Relaxed structures: Pbcn FeAl3Si2(001) on Imma SiB3(100)

2 cells of FeAl3Si2(001) on 1 of SiB3(100), with [100] along [001]; the film is strained by +4.3% and +3.1% in the plane and −1.2% along its normal. The learned potential PET-MAD placed the film on the substrate, for up to three pairs of terminations. DFT then relaxed up to 6 Å on each side of the interface, with the rest of the substrate held and the rest of the film rigid, and the same atoms of each slab alone.

The interface (36 Al, 144 B, 12 Fe and 72 Si atoms), relaxed in r2SCAN+rVV10:
264
Lattice="6.1996 0 0 0 12.5422 0 0 0 51.2" pbc="T T F"
Si 0.878 3.12 6.534
Si 5.349 9.391 6.519
B 5.392 0.054 7.003
B 5.416 6.2 7
B 0.81 6.325 7.008
B 0.786 12.472 7.004
B 0.09 1.461 7.392
B 0.117 4.791 7.403
B 6.113 7.732 7.393
B 6.087 11.064 7.4
B 1.468 0.83 8.298
B 4.787 1.018 8.277
Si 3.071 1.993 8.3
Si 3.091 4.279 8.323
B 4.809 5.244 8.279
B 1.488 5.439 8.309
B 4.734 7.1 8.296
B 1.415 7.292 8.279
Si 3.13 8.266 8.294
Si 3.109 10.549 8.321
B 1.392 11.515 8.281
B 4.713 11.708 8.304
B 0.035 1.424 9.226
B 0.052 4.848 9.234
B 6.164 7.695 9.227
B 6.149 11.119 9.232
B 5.236 0.046 9.742
B 5.247 6.225 9.741
B 0.963 6.318 9.743
B 0.952 12.495 9.741
Si 0.398 3.131 10.275
Si 5.808 9.403 10.276
Si 2.701 3.131 10.57
Si 3.504 9.402 10.568
B 4.063 0.028 11.005
B 4.067 6.243 11.003
B 2.137 6.299 11.005
B 2.132 12.514 11.003
B 3.08 1.409 11.55
B 3.081 4.861 11.549
B 3.12 7.68 11.549
B 3.12 11.132 11.549
B 1.681 0.869 12.466
B 4.488 0.934 12.466
Si 6.184 1.94 12.466
Si 6.184 4.332 12.466
B 4.488 5.337 12.466
B 1.681 5.402 12.466
B 4.519 7.14 12.466
B 1.712 7.205 12.466
Si 0.016 8.211 12.466
Si 0.016 10.603 12.466
B 1.712 11.608 12.466
B 4.519 11.673 12.466
B 3.084 1.414 13.392
B 3.084 4.857 13.392
B 3.116 7.685 13.392
B 3.116 11.128 13.392
B 4.062 0.02 13.929
B 2.137 6.291 13.929
B 4.062 6.251 13.929
B 2.137 12.522 13.929
Si 2.706 3.136 14.402
Si 3.494 9.407 14.402
Si 0.394 3.136 14.706
Si 5.806 9.407 14.706
B 5.237 0.02 15.179
B 0.963 6.291 15.179
B 5.237 6.251 15.179
B 0.963 12.522 15.179
B 0.016 1.414 15.716
B 0.016 4.857 15.716
B 6.184 7.685 15.716
B 6.184 11.128 15.716
B 1.419 0.869 16.642
B 4.812 0.934 16.642
Si 3.116 1.94 16.642
Si 3.116 4.332 16.642
B 4.812 5.337 16.642
B 1.419 5.402 16.642
B 4.781 7.14 16.642
B 1.388 7.205 16.642
Si 3.084 8.211 16.642
Si 3.084 10.603 16.642
B 1.388 11.608 16.642
B 4.781 11.673 16.642
B 0.016 1.414 17.568
B 0.016 4.857 17.568
B 6.184 7.685 17.568
B 6.184 11.128 17.568
B 5.237 0.02 18.105
B 0.963 6.291 18.105
B 5.237 6.251 18.105
B 0.963 12.522 18.105
Si 0.394 3.136 18.578
Si 5.806 9.407 18.578
Si 2.706 3.136 18.882
Si 3.494 9.407 18.882
B 4.062 0.02 19.355
B 2.137 6.291 19.355
B 4.062 6.251 19.355
B 2.137 12.522 19.355
B 3.084 1.414 19.892
B 3.084 4.857 19.892
B 3.116 7.685 19.892
B 3.116 11.128 19.892
B 1.681 0.869 20.818
B 4.488 0.934 20.818
Si 6.184 1.94 20.818
Si 6.184 4.332 20.818
B 4.488 5.337 20.818
B 1.681 5.402 20.818
B 4.519 7.14 20.818
B 1.712 7.205 20.818
Si 0.016 8.211 20.818
Si 0.016 10.603 20.818
B 1.712 11.608 20.818
B 4.519 11.673 20.818
B 3.084 1.414 21.744
B 3.084 4.857 21.744
B 3.116 7.685 21.744
B 3.116 11.128 21.744
B 4.062 0.02 22.281
B 2.137 6.291 22.281
B 4.062 6.251 22.281
B 2.137 12.522 22.281
Si 2.706 3.136 22.754
Si 3.494 9.407 22.754
Si 0.394 3.136 23.058
Si 5.806 9.407 23.058
B 5.237 0.02 23.532
B 0.963 6.291 23.532
B 5.237 6.251 23.532
B 0.963 12.522 23.532
B 0.016 1.414 24.068
B 0.016 4.857 24.068
B 6.184 7.685 24.068
B 6.184 11.128 24.068
B 1.419 0.869 24.994
B 4.812 0.934 24.994
Si 3.116 1.94 24.994
Si 3.116 4.332 24.994
B 4.812 5.337 24.994
B 1.419 5.402 24.994
B 4.781 7.14 24.994
B 1.388 7.205 24.994
Si 3.084 8.211 24.994
Si 3.084 10.603 24.994
B 1.388 11.608 24.994
B 4.781 11.673 24.994
B 0.007 1.418 25.933
B 0.031 4.838 25.879
B 6.185 7.691 25.933
B 6.169 11.109 25.879
B 5.234 0.005 26.457
B 5.241 6.236 26.457
B 0.954 6.286 26.476
B 0.947 12.517 26.476
Si 0.337 3.157 26.888
Si 5.848 9.43 26.888
Si 2.655 3.054 27.27
Si 3.523 9.329 27.261
B 4.082 6.187 27.735
B 4.079 12.499 27.738
B 2.1 6.249 27.782
B 2.098 12.48 27.781
B 3.055 4.79 28.236
B 3.088 11.059 28.235
B 3.097 1.327 28.329
B 3.141 7.595 28.326
Si 6.186 4.079 29.038
Si 0.011 10.355 29.031
B 4.539 5.195 29.129
B 4.57 11.518 29.138
B 4.584 0.764 29.228
B 1.634 5.281 29.234
B 4.61 6.982 29.227
B 1.665 11.501 29.225
B 1.686 0.769 29.326
B 1.714 7.092 29.321
Si 0.013 1.827 29.729
Si 0.018 8.096 29.723
B 3.099 4.694 30.035
B 3.137 10.957 30.033
B 3.183 1.275 30.131
B 3.224 7.548 30.127
B 4.088 6.029 30.624
B 4.087 12.323 30.625
B 2.236 6.127 30.762
B 2.234 12.367 30.764
Si 3.859 3.036 30.935
Si 3.93 9.306 30.923
Al 1.852 4.162 32.004
Al 1.899 10.409 32.024
Si 0.234 2.102 32.058
Si 0.24 8.379 32.055
Si 5.228 5.398 32.331
Si 5.235 11.676 32.333
Al 3.303 1.028 32.361
Al 3.307 7.311 32.356
Fe 1.207 0.007 33.034
Fe 1.207 6.287 33.031
Fe 4.322 3.195 33.099
Fe 4.325 9.473 33.102
Si 3.27 5.217 33.964
Si 3.282 11.493 33.975
Al 5.343 1.059 34.135
Si 2.13 2.285 34.102
Al 0.315 4.053 34.146
Al 5.345 7.331 34.129
Si 2.134 8.553 34.109
Al 0.322 10.325 34.142
Al 1.273 0.067 35.398
Al 4.33 3.201 35.434
Al 1.271 6.337 35.398
Al 4.336 9.471 35.435
Al 2.136 2.339 36.712
Al 3.498 5.516 36.661
Al 2.139 8.611 36.712
Al 3.499 11.787 36.663
Si 5.375 1.142 36.855
Si 0.259 4.269 36.855
Si 5.375 7.413 36.855
Si 0.259 10.54 36.855
Fe 1.263 0.143 37.729
Fe 4.365 3.278 37.726
Fe 1.263 6.414 37.729
Fe 4.365 9.549 37.726
Si 3.358 1.133 38.607
Si 2.278 4.274 38.604
Si 3.358 7.404 38.607
Si 2.278 10.545 38.604
Al 0.396 2.369 38.781
Al 5.234 5.499 38.782
Al 0.396 8.641 38.781
Al 5.234 11.77 38.782
Al 1.278 0.093 40.042
Al 4.344 3.22 40.04
Al 1.278 6.364 40.042
Al 4.344 9.491 40.04
Al 3.539 0.909 41.297
Al 2.089 4.047 41.293
Al 3.539 7.181 41.297
Al 2.089 10.318 41.293
Si 0.208 2.102 41.484
Si 5.42 5.232 41.484
Si 0.208 8.373 41.484
Si 5.42 11.503 41.484
Fe 4.357 3.102 42.348
Fe 1.28 6.236 42.349
Fe 4.357 9.373 42.348
Fe 1.28 12.507 42.349
Si 2.191 2.121 43.139
Si 3.442 5.256 43.133
Si 2.191 8.392 43.139
Si 3.442 11.527 43.133
Al 5.304 0.859 43.453
Al 0.337 3.996 43.457
Al 5.304 7.13 43.453
Al 0.337 10.267 43.457
Al 1.693 0.042 44.74
Al 3.956 3.192 44.74
Al 1.693 6.313 44.74
Al 3.956 9.464 44.74

The strained slab of Pbcn FeAl3Si2(001) alone (36 Al, 12 Fe and 24 Si atoms), relaxed in r2SCAN+rVV10:
72
Lattice="6.1996 0 0 0 12.5422 0 0 0 25.92" pbc="T T F"
Al 3.312 0.969 6.624
Al 2.127 4.103 6.624
Al 3.312 7.24 6.624
Al 2.127 10.374 6.624
Si 0.261 2.222 6.901
Si 5.178 5.359 6.901
Si 0.261 8.493 6.901
Si 5.178 11.63 6.901
Fe 1.139 0.062 7.663
Fe 4.3 3.198 7.663
Fe 1.139 6.333 7.663
Fe 4.3 9.469 7.663
Si 2.21 2.2 8.545
Si 3.229 5.337 8.544
Si 2.21 8.471 8.545
Si 3.228 11.608 8.544
Al 5.121 1.005 8.686
Al 0.318 4.14 8.684
Al 5.121 7.277 8.686
Al 0.318 10.411 8.684
Al 1.159 0.156 9.943
Al 4.279 3.295 9.941
Al 1.159 6.427 9.943
Al 4.279 9.566 9.941
Al 2.056 2.421 11.188
Al 3.388 5.561 11.186
Al 2.056 8.692 11.188
Al 3.388 11.832 11.186
Si 5.28 1.21 11.379
Si 0.164 4.337 11.38
Si 5.28 7.481 11.379
Si 0.164 10.608 11.38
Fe 1.168 0.211 12.254
Fe 4.27 3.346 12.251
Fe 1.168 6.482 12.254
Fe 4.27 9.617 12.251
Si 3.263 1.201 13.132
Si 2.183 4.342 13.129
Si 3.263 7.472 13.132
Si 2.183 10.613 13.129
Al 0.301 2.437 13.306
Al 5.139 5.567 13.307
Al 0.301 8.708 13.306
Al 5.139 11.838 13.307
Al 1.183 0.161 14.567
Al 4.249 3.288 14.565
Al 1.183 6.432 14.567
Al 4.249 9.559 14.565
Al 3.445 0.977 15.822
Al 1.994 4.115 15.818
Al 3.445 7.248 15.822
Al 1.994 10.386 15.818
Si 0.113 2.17 16.009
Si 5.325 5.3 16.008
Si 0.113 8.441 16.009
Si 5.325 11.571 16.008
Fe 1.185 0.033 16.874
Fe 4.262 3.17 16.873
Fe 1.185 6.304 16.874
Fe 4.262 9.441 16.873
Si 2.096 2.188 17.663
Si 3.348 5.324 17.658
Si 2.096 8.46 17.663
Si 3.348 11.595 17.658
Al 5.209 0.926 17.978
Al 0.242 4.063 17.982
Al 5.209 7.198 17.978
Al 0.242 10.335 17.982
Al 1.598 0.11 19.265
Al 3.861 3.26 19.265
Al 1.598 6.381 19.265
Al 3.861 9.531 19.265

The interface (36 Al, 144 B, 12 Fe and 72 Si atoms), relaxed in r2SCAN+rVV10:
264
Lattice="6.1996 0 0 0 12.5422 0 0 0 51.84" pbc="T T F"
Si 3.209 9.412 6.668
Si 5.437 9.403 7.204
B 0.766 0.062 7.583
B 5.363 0.109 7.636
B 0.764 6.2 7.581
B 5.361 6.152 7.637
B 6.125 7.674 7.951
B 6.126 11.131 7.953
B 0.007 1.439 8.1
B 0.007 4.824 8.098
Si 3.087 8.169 8.69
Si 3.088 10.624 8.728
B 1.453 0.928 8.892
B 4.759 1.021 8.947
Si 3.089 2.025 8.925
Si 3.087 4.229 8.93
B 4.755 5.235 8.945
B 1.454 5.333 8.892
B 4.716 7.076 8.919
B 1.397 7.182 8.852
B 1.399 11.622 8.855
B 4.718 11.726 8.92
B 6.17 7.659 9.79
B 6.172 11.147 9.793
B 0.025 1.46 9.866
B 0.023 4.801 9.864
B 0.966 6.275 10.339
B 0.968 12.529 10.341
B 5.245 0.045 10.369
B 5.244 6.218 10.366
Si 5.812 9.402 10.815
Si 0.419 3.131 10.912
Si 3.485 9.407 11.072
Si 2.733 3.134 11.186
B 4.063 0.021 11.613
B 4.062 6.246 11.612
B 2.141 6.293 11.602
B 2.143 12.517 11.603
B 3.12 7.692 12.134
B 3.121 11.119 12.139
B 3.083 1.411 12.161
B 3.082 4.859 12.163
B 1.681 0.869 13.066
B 4.488 0.934 13.066
Si 6.184 1.94 13.066
Si 6.184 4.332 13.066
B 4.488 5.337 13.066
B 1.681 5.402 13.066
B 4.519 7.14 13.066
B 1.712 7.205 13.066
Si 0.016 8.211 13.066
Si 0.016 10.603 13.066
B 1.712 11.608 13.066
B 4.519 11.673 13.066
B 3.084 1.414 13.992
B 3.084 4.857 13.992
B 3.116 7.685 13.992
B 3.116 11.128 13.992
B 4.062 0.02 14.529
B 2.137 6.291 14.529
B 4.062 6.251 14.529
B 2.137 12.522 14.529
Si 2.706 3.136 15.002
Si 3.494 9.407 15.002
Si 0.394 3.136 15.306
Si 5.806 9.407 15.306
B 5.237 0.02 15.779
B 0.963 6.291 15.779
B 5.237 6.251 15.779
B 0.963 12.522 15.779
B 0.016 1.414 16.316
B 0.016 4.857 16.316
B 6.184 7.685 16.316
B 6.184 11.128 16.316
B 1.419 0.869 17.242
B 4.812 0.934 17.242
Si 3.116 1.94 17.242
Si 3.116 4.332 17.242
B 4.812 5.337 17.242
B 1.419 5.402 17.242
B 4.781 7.14 17.242
B 1.388 7.205 17.242
Si 3.084 8.211 17.242
Si 3.084 10.603 17.242
B 1.388 11.608 17.242
B 4.781 11.673 17.242
B 0.016 1.414 18.168
B 0.016 4.857 18.168
B 6.184 7.685 18.168
B 6.184 11.128 18.168
B 5.237 0.02 18.705
B 0.963 6.291 18.705
B 5.237 6.251 18.705
B 0.963 12.522 18.705
Si 0.394 3.136 19.178
Si 5.806 9.407 19.178
Si 2.706 3.136 19.482
Si 3.494 9.407 19.482
B 4.062 0.02 19.955
B 2.137 6.291 19.955
B 4.062 6.251 19.955
B 2.137 12.522 19.955
B 3.084 1.414 20.492
B 3.084 4.857 20.492
B 3.116 7.685 20.492
B 3.116 11.128 20.492
B 1.681 0.869 21.418
B 4.488 0.934 21.418
Si 6.184 1.94 21.418
Si 6.184 4.332 21.418
B 4.488 5.337 21.418
B 1.681 5.402 21.418
B 4.519 7.14 21.418
B 1.712 7.205 21.418
Si 0.016 8.211 21.418
Si 0.016 10.603 21.418
B 1.712 11.608 21.418
B 4.519 11.673 21.418
B 3.084 1.414 22.345
B 3.084 4.857 22.345
B 3.116 7.685 22.345
B 3.116 11.128 22.345
B 4.062 0.02 22.881
B 2.137 6.291 22.881
B 4.062 6.251 22.881
B 2.137 12.522 22.881
Si 2.706 3.136 23.354
Si 3.494 9.407 23.354
Si 0.394 3.136 23.659
Si 5.806 9.407 23.659
B 5.237 0.02 24.132
B 0.963 6.291 24.132
B 5.237 6.251 24.132
B 0.963 12.522 24.132
B 0.016 1.414 24.668
B 0.016 4.857 24.668
B 6.184 7.685 24.668
B 6.184 11.128 24.668
B 1.419 0.869 25.595
B 4.812 0.934 25.595
Si 3.116 1.94 25.595
Si 3.116 4.332 25.595
B 4.812 5.337 25.595
B 1.419 5.402 25.595
B 4.781 7.14 25.595
B 1.388 7.205 25.595
Si 3.084 8.211 25.595
Si 3.084 10.603 25.595
B 1.388 11.608 25.595
B 4.781 11.673 25.595
B 0.019 1.413 26.521
B 0.018 4.862 26.516
B 6.181 7.694 26.49
B 6.184 11.109 26.518
B 0.958 12.507 27.045
B 5.245 0.008 27.073
B 0.968 6.301 27.059
B 5.248 6.264 27.069
Si 0.392 3.154 27.503
Si 5.841 9.379 27.513
Si 3.524 9.407 27.847
Si 2.712 3.159 27.858
B 2.133 6.322 28.339
B 2.123 12.482 28.289
B 4.073 12.541 28.349
B 4.096 6.297 28.36
B 3.06 1.395 28.823
B 3.114 4.903 28.872
B 3.121 7.714 28.89
B 3.105 11.115 28.857
B 1.618 0.85 29.683
Si 6.154 1.932 29.738
Si 6.195 8.335 29.702
B 1.65 11.596 29.745
B 4.452 0.931 29.817
Si 0.026 4.328 29.813
B 1.673 5.446 29.789
B 4.532 5.417 29.848
B 1.667 7.248 29.807
B 4.54 7.219 29.843
B 4.484 11.679 29.861
Si 6.166 10.603 30.06
B 2.996 1.455 30.613
B 3.083 4.901 30.665
B 3.097 7.787 30.709
B 3.046 11.118 30.689
B 2.101 0.02 31.151
B 3.901 0.074 31.346
B 2.179 6.328 31.251
B 3.98 6.405 31.372
Si 2.723 3.166 31.584
Si 0.364 2.952 31.877
Si 3.065 9.44 31.889
Al 0.069 0.438 32.191
Al 4.916 4.586 32.217
Al 5.471 10.22 32.508
Al 0.602 7.355 32.769
Si 2.353 11.667 33.015
Si 2.416 5.59 33.279
Si 3.833 2.224 33.35
Fe 4.452 0.071 33.601
Fe 4.644 6.306 33.648
Fe 1.417 9.634 33.641
Fe 1.697 3.301 33.719
Al 2.959 7.926 34.202
Si 5.907 2.217 34.532
Si 0.371 5.307 34.494
Si 0.368 11.624 34.517
Si 5.556 8.609 34.566
Al 3.798 10.453 34.689
Al 2.191 1.003 34.802
Al 3.994 4.225 34.836
Al 4.607 0.249 35.945
Al 1.556 9.511 35.929
Al 1.621 3.518 35.99
Al 4.56 6.599 35.966
Al 5.564 2.51 37.196
Al 0.659 5.731 37.177
Al 5.536 8.804 37.236
Al 0.657 11.898 37.178
Si 2.571 1.311 37.396
Si 3.655 4.438 37.397
Si 2.571 7.583 37.396
Si 3.655 10.71 37.397
Fe 4.659 0.312 38.271
Fe 1.56 3.447 38.268
Fe 4.659 6.583 38.271
Fe 1.56 9.718 38.268
Si 0.554 1.302 39.149
Si 5.673 4.443 39.146
Si 0.554 7.574 39.149
Si 5.673 10.714 39.146
Al 3.791 2.539 39.323
Al 2.43 5.668 39.324
Al 3.791 8.81 39.323
Al 2.43 11.94 39.324
Al 4.674 0.263 40.584
Al 1.539 3.389 40.582
Al 4.674 6.534 40.584
Al 1.539 9.66 40.582
Al 0.735 1.079 41.839
Al 5.485 4.216 41.834
Al 0.735 7.35 41.839
Al 5.485 10.487 41.834
Si 3.603 2.272 42.026
Si 2.615 5.401 42.025
Si 3.603 8.543 42.026
Si 2.615 11.672 42.025
Fe 4.676 0.135 42.891
Fe 1.552 3.271 42.89
Fe 4.676 6.406 42.891
Fe 1.552 9.542 42.89
Si 5.587 2.29 43.681
Si 0.638 5.425 43.675
Si 5.587 8.561 43.681
Si 0.638 11.696 43.675
Al 2.5 1.028 43.995
Al 3.732 4.165 43.999
Al 2.5 7.299 43.995
Al 3.732 10.436 43.999
Al 5.089 0.211 45.282
Al 1.152 3.362 45.282
Al 5.089 6.483 45.282
Al 1.152 9.633 45.282

The interface (36 Al, 144 B, 12 Fe and 72 Si atoms), relaxed in r2SCAN+rVV10:
264
Lattice="6.1996 0 0 0 12.5422 0 0 0 51.84" pbc="T T F"
Si 0.878 3.12 6.702
Si 5.349 9.391 6.688
B 5.392 0.054 7.171
B 5.416 6.2 7.168
B 0.81 6.325 7.176
B 0.786 12.472 7.172
B 0.09 1.461 7.56
B 0.117 4.791 7.571
B 6.113 7.732 7.561
B 6.087 11.064 7.569
B 4.787 1.018 8.445
B 4.809 5.244 8.447
B 1.415 7.292 8.447
B 1.392 11.515 8.449
B 1.468 0.83 8.466
Si 3.071 1.993 8.468
Si 3.091 4.279 8.491
B 1.488 5.439 8.477
B 4.734 7.1 8.464
Si 3.13 8.266 8.463
Si 3.109 10.549 8.489
B 4.713 11.708 8.472
B 0.035 1.424 9.395
B 0.052 4.848 9.402
B 6.164 7.695 9.395
B 6.149 11.119 9.4
B 5.236 0.046 9.91
B 5.247 6.225 9.909
B 0.963 6.318 9.912
B 0.952 12.495 9.909
Si 0.398 3.131 10.444
Si 5.808 9.403 10.444
Si 2.701 3.131 10.738
Si 3.504 9.402 10.736
B 4.063 0.028 11.173
B 4.067 6.243 11.171
B 2.137 6.299 11.173
B 2.132 12.514 11.171
B 3.08 1.409 11.718
B 3.081 4.861 11.717
B 3.12 7.68 11.717
B 3.12 11.132 11.717
B 1.681 0.869 12.634
B 4.488 0.934 12.634
Si 6.184 1.94 12.634
Si 6.184 4.332 12.634
B 4.488 5.337 12.634
B 1.681 5.402 12.634
B 4.519 7.14 12.634
B 1.712 7.205 12.634
Si 0.016 8.211 12.634
Si 0.016 10.603 12.634
B 1.712 11.608 12.634
B 4.519 11.673 12.634
B 3.084 1.414 13.56
B 3.084 4.857 13.56
B 3.116 7.685 13.56
B 3.116 11.128 13.56
B 4.062 0.02 14.097
B 2.137 6.291 14.097
B 4.062 6.251 14.097
B 2.137 12.522 14.097
Si 2.706 3.136 14.57
Si 3.494 9.407 14.57
Si 0.394 3.136 14.874
Si 5.806 9.407 14.874
B 5.237 0.02 15.347
B 0.963 6.291 15.347
B 5.237 6.251 15.347
B 0.963 12.522 15.347
B 0.016 1.414 15.884
B 0.016 4.857 15.884
B 6.184 7.685 15.884
B 6.184 11.128 15.884
B 1.419 0.869 16.81
B 4.812 0.934 16.81
Si 3.116 1.94 16.81
Si 3.116 4.332 16.81
B 4.812 5.337 16.81
B 1.419 5.402 16.81
B 4.781 7.14 16.81
B 1.388 7.205 16.81
Si 3.084 8.211 16.81
Si 3.084 10.603 16.81
B 1.388 11.608 16.81
B 4.781 11.673 16.81
B 0.016 1.414 17.736
B 0.016 4.857 17.736
B 6.184 7.685 17.736
B 6.184 11.128 17.736
B 5.237 0.02 18.273
B 0.963 6.291 18.273
B 5.237 6.251 18.273
B 0.963 12.522 18.273
Si 0.394 3.136 18.746
Si 5.806 9.407 18.746
Si 2.706 3.136 19.05
Si 3.494 9.407 19.05
B 4.062 0.02 19.523
B 2.137 6.291 19.523
B 4.062 6.251 19.523
B 2.137 12.522 19.523
B 3.084 1.414 20.06
B 3.084 4.857 20.06
B 3.116 7.685 20.06
B 3.116 11.128 20.06
B 1.681 0.869 20.986
B 4.488 0.934 20.986
Si 6.184 1.94 20.986
Si 6.184 4.332 20.986
B 4.488 5.337 20.986
B 1.681 5.402 20.986
B 4.519 7.14 20.986
B 1.712 7.205 20.986
Si 0.016 8.211 20.986
Si 0.016 10.603 20.986
B 1.712 11.608 20.986
B 4.519 11.673 20.986
B 3.084 1.414 21.913
B 3.084 4.857 21.913
B 3.116 7.685 21.913
B 3.116 11.128 21.913
B 4.062 0.02 22.449
B 2.137 6.291 22.449
B 4.062 6.251 22.449
B 2.137 12.522 22.449
Si 2.706 3.136 22.922
Si 3.494 9.407 22.922
Si 0.394 3.136 23.227
Si 5.806 9.407 23.227
B 5.237 0.02 23.7
B 0.963 6.291 23.7
B 5.237 6.251 23.7
B 0.963 12.522 23.7
B 0.016 1.414 24.236
B 0.016 4.857 24.236
B 6.184 7.685 24.236
B 6.184 11.128 24.236
B 1.419 0.869 25.163
B 4.812 0.934 25.163
Si 3.116 1.94 25.163
Si 3.116 4.332 25.163
B 4.812 5.337 25.163
B 1.419 5.402 25.163
B 4.781 7.14 25.163
B 1.388 7.205 25.163
Si 3.084 8.211 25.163
Si 3.084 10.603 25.163
B 1.388 11.608 25.163
B 4.781 11.673 25.163
B 0.016 1.42 26.076
B 0.021 4.857 26.079
B 6.182 7.693 26.076
B 6.182 11.128 26.078
B 5.234 0.023 26.622
B 0.959 6.3 26.641
B 5.238 6.257 26.622
B 0.956 12.532 26.639
Si 0.385 3.13 27.07
Si 5.831 9.405 27.07
Si 2.702 3.094 27.419
Si 3.511 9.367 27.425
B 4.074 6.235 27.884
B 2.128 6.28 27.925
B 2.123 12.519 27.922
B 4.068 12.538 27.885
B 3.087 4.833 28.384
B 3.105 11.104 28.386
B 3.112 1.394 28.487
B 3.146 7.662 28.491
Si 0.018 4.228 29.341
B 4.533 5.259 29.278
Si 0.029 10.498 29.341
B 4.549 11.574 29.288
B 4.554 0.857 29.373
Si 0.028 1.962 29.372
B 1.69 5.335 29.38
B 4.581 7.084 29.379
Si 0.051 8.231 29.373
B 1.704 11.569 29.371
B 1.704 0.832 29.454
B 1.732 7.141 29.451
B 3.123 4.74 30.198
B 3.146 11.016 30.198
B 3.157 1.358 30.357
B 3.19 7.625 30.359
B 4.121 6.093 30.777
B 4.115 12.396 30.78
B 2.31 6.173 30.869
B 2.304 12.429 30.868
Si 2.805 3.163 31.381
Si 2.831 9.436 31.38
Al 6.148 0.727 31.537
Al 6.129 6.993 31.535
Al 5.032 4.815 32.57
Al 5.039 11.099 32.575
Si 0.902 3.105 32.8
Si 0.917 9.375 32.79
Si 1.951 6.048 32.94
Si 1.954 12.309 32.941
Al 4.121 1.848 33.004
Al 4.118 8.12 33.017
Fe 0.008 0.982 33.821
Fe 3.024 4.011 33.781
Fe 0.006 7.255 33.818
Fe 3.03 10.283 33.781
Si 4.072 6.11 34.606
Si 4.077 12.386 34.607
Al 2.109 1.847 34.784
Si 5.193 3.143 34.825
Al 0.743 4.95 34.841
Al 2.104 8.121 34.785
Si 5.2 9.418 34.823
Al 0.748 11.222 34.845
Al 6.143 0.988 36.126
Al 2.989 4.09 36.111
Al 6.141 7.258 36.124
Al 2.993 10.362 36.111
Al 3.89 0.133 37.387
Al 5.247 3.281 37.387
Al 3.89 6.404 37.387
Al 5.247 9.552 37.387
Si 2.012 2.045 37.566
Si 0.928 5.189 37.565
Si 2.012 8.316 37.566
Si 0.928 11.46 37.565
Fe 6.117 1.054 38.437
Fe 3.016 4.19 38.439
Fe 6.117 7.325 38.437
Fe 3.016 10.461 38.439
Si 4.031 2.05 39.314
Si 5.111 5.18 39.318
Si 4.031 8.321 39.314
Si 5.111 11.451 39.318
Al 2.148 0.145 39.491
Al 0.787 3.275 39.493
Al 2.148 6.416 39.491
Al 0.787 9.546 39.493
Al 6.09 1.001 40.729
Al 6.09 7.272 40.729
Al 3.013 4.129 40.773
Al 3.013 10.4 40.773
Al 5.29 4.98 42.003
Al 5.29 11.251 42.003
Al 3.908 1.837 42.053
Al 3.908 8.108 42.053
Si 0.926 3.015 42.201
Si 1.985 6.189 42.166
Si 0.926 9.286 42.201
Si 1.985 12.46 42.166
Fe 6.143 0.887 43.003
Fe 6.143 7.158 43.003
Fe 3.043 4.036 43.081
Fe 3.043 10.307 43.081
Si 3.894 6.135 43.845
Si 3.894 12.406 43.845
Si 5.129 3.152 43.899
Si 5.129 9.423 43.899
Al 2.114 1.827 44.109
Al 0.882 4.921 44.087
Al 2.114 8.098 44.109
Al 0.882 11.193 44.087
Al 5.722 1.038 45.335
Al 5.722 7.309 45.335

The strained slab of Pbcn FeAl3Si2(001) alone (36 Al, 12 Fe and 24 Si atoms), relaxed in r2SCAN+rVV10:
72
Lattice="6.1996 0 0 0 12.5422 0 0 0 26.88" pbc="T T F"
Al 0.51 0.96 6.49
Al 0.509 7.23 6.49
Al 3.992 1.734 7.813
Al 5.232 4.801 7.804
Al 3.992 8.005 7.813
Al 5.232 11.072 7.804
Si 0.972 3.047 7.972
Si 2.257 6.032 8.019
Si 0.972 9.317 7.972
Si 2.257 12.303 8.019
Fe 6.16 0.784 8.831
Fe 3.08 3.92 8.814
Fe 6.16 7.055 8.831
Fe 3.08 10.191 8.814
Si 5.196 2.913 9.71
Si 4.125 6.059 9.729
Si 5.196 9.184 9.71
Si 4.125 12.33 9.729
Al 2.178 1.726 9.845
Al 2.178 7.997 9.845
Al 0.868 4.889 9.874
Al 0.868 11.16 9.874
Al 0.007 0.884 11.136
Al 3.084 3.982 11.123
Al 0.007 7.156 11.136
Al 3.084 10.253 11.124
Al 3.96 0.008 12.39
Al 5.317 3.156 12.39
Al 3.96 6.279 12.39
Al 5.317 9.427 12.39
Si 2.083 1.92 12.569
Si 0.998 5.064 12.568
Si 2.083 8.191 12.569
Si 0.998 11.335 12.568
Fe 6.188 0.929 13.44
Fe 3.087 4.065 13.443
Fe 6.188 7.2 13.44
Fe 3.087 10.336 13.443
Si 4.101 1.925 14.318
Si 5.181 5.055 14.321
Si 4.101 8.196 14.318
Si 5.181 11.326 14.321
Al 2.219 0.02 14.495
Al 0.858 3.15 14.496
Al 2.219 6.291 14.495
Al 0.858 9.421 14.496
Al 6.161 0.876 15.732
Al 6.161 7.147 15.732
Al 3.084 4.004 15.776
Al 3.084 10.275 15.776
Al 5.36 4.855 17.006
Al 5.36 11.126 17.006
Al 3.979 1.712 17.056
Al 3.979 7.983 17.056
Si 0.997 2.89 17.204
Si 2.055 6.064 17.169
Si 0.997 9.161 17.204
Si 2.055 12.335 17.169
Fe 0.014 0.762 18.006
Fe 0.014 7.033 18.006
Fe 3.114 3.911 18.084
Fe 3.114 10.182 18.084
Si 3.965 6.01 18.848
Si 3.965 12.281 18.848
Si 5.2 3.027 18.902
Si 5.2 9.298 18.902
Al 2.184 1.702 19.112
Al 0.953 4.796 19.09
Al 2.184 7.973 19.112
Al 0.953 11.068 19.09
Al 5.793 0.913 20.338
Al 5.793 7.184 20.338
